Relaxed surfaces of K2TeO3 (P-3)

Miller indices refer to the conventional cell with roughly a = 6.3 Å, c = 7.2 Å. A slab's termination, or an adsorbate's site, needn't be the most stable one. Unless it was free, the lattice is the bulk crystal's, which may come from another functional.

A (0001) slab (16 K, 24 O and 8 Te atoms), relaxed in r2SCAN:
48
Lattice="6.2911 0 0 0 10.8964 0 0 0 29.6475" pbc="T T F"
K 0.1 10.89 7.903
Te 3.206 1.922 8.729
Te 6.246 7.187 8.803
O 4.254 0.472 9.254
O 0.658 8.856 9.28
O 1.562 1.466 9.488
O 0.981 6.049 9.839
O 4.708 7.199 9.826
O 3.797 3.207 9.909
K 3.075 9.127 10.345
K 0.097 3.628 10.459
K 3.175 5.5 11.164
K 6.274 10.842 11.275
K 3.153 1.902 12.213
K 6.265 7.166 12.22
O 2.1 10.349 12.838
O 5.824 2.005 12.938
O 1.572 4.014 12.948
O 2.627 7.535 12.949
O 5.105 4.778 12.991
O 4.811 9.407 12.969
Te 6.272 3.588 13.812
Te 3.153 9.12 13.764
K 3.104 5.479 14.791
K 0.041 10.866 14.856
Te 3.165 1.861 15.835
Te 6.284 7.225 15.884
O 4.331 0.67 16.656
O 1.573 1.434 16.7
O 3.612 3.443 16.71
O 4.626 6.938 16.678
O 0.518 8.81 16.699
O 1.045 5.996 16.81
K 6.284 3.546 17.434
K 3.172 9.179 17.428
K 3.163 5.503 18.372
K 6.261 10.845 18.484
K 3.049 1.82 19.188
K 0.071 7.218 19.303
O 5.64 2.241 19.738
O 4.728 9.146 19.821
O 2.165 10.296 19.808
O 1.584 3.982 20.159
O 5.183 4.976 20.394
O 2.488 7.489 20.367
Te 3.191 9.158 20.844
Te 6.231 3.526 20.918
K 3.046 5.455 21.744

A (0001) slab (8 K, 12 O and 4 Te atoms), relaxed in r2SCAN with the first 10 atoms held:
24
Lattice="6.2911 0 0 -3.1455 5.4482 0 0 0 28.6489" pbc="T T F"
O -0.526 2.065 11.969
O 1.62 3.96 11.969
O -1.094 4.871 11.969
Te 0 3.632 12.826
K 0 0 13.825
Te 3.146 1.816 14.824
O 4.239 0.577 15.681
O 1.526 1.488 15.681
O 3.672 3.383 15.681
K 0 3.632 16.494
Te 3.146 1.816 7.822
O 4.106 0.508 8.714
O 1.532 1.639 8.714
O 3.799 3.302 8.714
K 0 3.632 9.304
K 0 0 10.016
K 3.146 1.816 11.057
K 0 0 17.162
K 3.146 1.816 18.102
O -0.55 2.065 19.11
O 1.632 3.939 19.11
O -1.082 4.892 19.11
Te 0 3.632 19.947
K 0 0 20.591

A (10-11) slab (24 K, 36 O and 12 Te atoms), relaxed in r2SCAN:
72
Lattice="9.4441 0 0 -4.1907 11.8637 0 0 0 28.4886" pbc="T T F"
K 2.588 0.654 7.929
O -1.819 5.988 8.446
O -3.602 11.118 8.578
K -0.35 3.699 8.845
K -2.095 8.811 8.922
Te 4.03 11.298 8.968
Te 5.963 5.481 9.081
O 0.068 11.281 9.351
O 1.775 5.345 9.524
O 8.165 1.207 9.568
O 2.687 2.575 9.57
K 5.456 1.801 9.95
K 2.909 7.755 10.031
O 5.556 6.98 10.108
O 0.332 8.542 10.218
O 6.529 4.282 10.406
O 3.946 10.377 10.583
Te 2.472 4.073 10.666
Te 0.238 10.263 10.902
K -0.689 6.252 11.074
K 1.128 0.598 11.158
O 0.882 3.602 11.52
O -1.525 10.259 11.516
K 7.937 2.698 12.106
K 5.688 8.79 12.099
O 5.687 1.415 12.63
K 5.22 5.3 12.802
O 3.458 7.427 12.831
K 2.991 10.971 13.066
Te 3.972 1.465 13.357
O -2.053 7.103 13.415
O -0.003 1.077 13.62
Te 1.75 7.274 13.554
O 3.975 3.169 14.102
O -1.521 4.395 14.17
K -1.131 9.708 14.235
K 1.161 3.647 14.254
O 1.552 8.96 14.319
O 5.499 10.186 14.387
O 4.224 0.414 14.868
Te -1.72 6.08 14.935
Te 0.249 0.026 15.132
O 2.083 6.252 15.074
K 6.483 2.384 15.423
O 6.017 5.927 15.658
K 4.254 8.055 15.686
O 7.978 0.076 15.859
K 3.787 4.565 16.389
K 1.538 10.657 16.383
O 1.555 3.095 16.972
O -0.852 9.753 16.969
K 3.093 0.893 17.33
K 0.72 7.102 17.415
Te -0.208 3.092 17.587
Te -2.442 9.282 17.823
O 5.529 2.978 17.905
O 2.945 9.073 18.083
O -0.302 4.813 18.271
O 3.918 6.375 18.381
K 6.565 5.6 18.457
K 4.019 11.554 18.539
O 5.5 0.284 18.92
O -2.657 10.779 18.919
O -1.745 8.009 18.964
O -0.038 2.074 19.137
Te 3.511 7.874 19.408
Te 5.444 2.057 19.52
K 2.126 4.544 19.567
K 0.38 9.656 19.644
O 3.632 2.236 19.911
O 1.849 7.367 20.043
K 1.632 0.837 20.56

A (2-1-12) slab (20 K, 30 O and 10 Te atoms), relaxed in r2SCAN:
60
Lattice="9.4441 0 0 0 10.8964 0 0 0 29.58" pbc="T T F"
O 0.455 10.057 8.291
Te 8.29 9.179 8.463
K 0.043 1.554 9.478
O 8.789 7.701 9.492
O 7.599 10.25 9.843
K 0.349 5.378 9.999
K 5.124 0.066 10.188
O 7.872 3.653 10.328
O 2.613 0.684 10.622
Te 6.049 3.643 10.689
K 1.072 9.4 10.841
O 1.955 3.492 10.979
K 7.235 7.415 11.681
O 5.939 2.131 11.777
Te 2.329 1.949 11.947
O 5.934 4.984 11.986
K 7.723 0.143 12.44
O 0.603 1.438 12.45
O 5.552 9.384 12.424
K 3.246 5.391 12.535
O 0.594 6.215 12.543
K 8.575 3.769 12.984
Te 3.873 9.056 13.143
O 9.295 8.906 13.238
Te 0.32 7.294 14.035
O 4.208 7.516 14.132
K 5.03 1.879 14.334
O 3.817 10.34 14.478
O 8.087 6.713 14.593
K 1.063 0 14.79
K 5.785 5.448 14.79
O 3.483 4.183 14.987
O 7.753 0.556 15.101
K 6.54 9.018 15.246
O 7.362 3.381 15.448
Te 1.805 3.603 15.545
O 2.275 1.991 16.341
Te 7.696 1.84 16.437
K 2.995 7.128 16.596
O 1.531 4.681 17.037
K 8.324 5.506 17.045
O 1.523 9.458 17.13
K 3.847 10.754 17.14
O 6.017 1.513 17.156
O 5.636 5.913 17.594
Te 9.241 8.948 17.633
O 5.631 8.765 17.803
K 4.335 3.481 17.899
O 0.17 7.404 18.601
K 1.054 1.497 18.739
Te 5.521 7.254 18.891
O 8.957 10.213 18.958
O 3.698 7.243 19.252
K 6.445 10.83 19.392
K 1.776 5.519 19.581
O 3.971 0.646 19.737
O 2.781 3.196 20.088
K 2.082 9.343 20.102
Te 3.28 1.718 21.117
O 1.671 0.84 21.289

A (11-22) slab (20 K, 30 O and 10 Te atoms), relaxed in r2SCAN with the first 26 atoms held:
60
Lattice="9.4441 0 0 0 10.8964 0 0 0 28.7953" pbc="T T F"
K 0 0 12.052
O 7.044 1.488 12.15
K 4.722 5.448 12.052
O 7.331 6.025 12.472
K 4.086 1.816 12.62
Te 8.699 7.264 12.717
O 7.71 8.831 12.896
O 3.83 7.514 13.554
Te 2.84 9.08 13.732
K 7.454 3.632 13.83
O 4.208 10.319 13.977
O 4.496 3.96 14.299
K 6.817 0 14.398
K 2.095 5.448 14.398
O 9.139 6.937 14.496
O 9.427 0.577 14.818
K 6.181 7.264 14.966
Te 1.351 1.816 15.063
O 0.361 3.383 15.242
O 5.925 2.065 15.9
Te 4.936 3.632 16.078
K 0.105 9.08 16.176
O 6.303 4.871 16.323
O 6.591 9.408 16.645
K 4.191 0 16.744
K 8.913 5.448 16.744
Te 4.872 7.468 8.232
O 3.626 8.609 9
O 4.371 5.912 9.141
O 6.403 7.875 9.191
K 3.461 3.559 9.306
O 0.495 4.531 9.73
K 7.362 5.483 9.716
K 2.709 10.8 9.701
O 5.006 0.849 10.247
K 2.088 6.902 10.322
Te 6.588 1.813 10.372
O 5.845 3.498 10.568
O 1.53 1.997 10.791
Te 0.761 3.619 11.32
K 5.455 9.199 11.303
O 2.306 4.51 11.858
O 2.319 9.414 11.973
O 1.872 1.483 16.822
O 1.884 6.386 16.938
K 8.18 1.698 17.492
Te 3.43 7.278 17.475
O 2.66 8.9 18.004
O 7.79 7.399 18.227
Te 7.046 9.083 18.423
K 2.103 3.995 18.473
O 8.629 10.047 18.549
K 1.481 0.096 19.094
K 6.273 5.414 19.08
O 3.696 6.365 19.065
K 0.73 7.338 19.489
O 7.232 3.021 19.604
O 9.264 4.984 19.654
O 0.565 2.288 19.796
Te 8.763 3.428 20.563
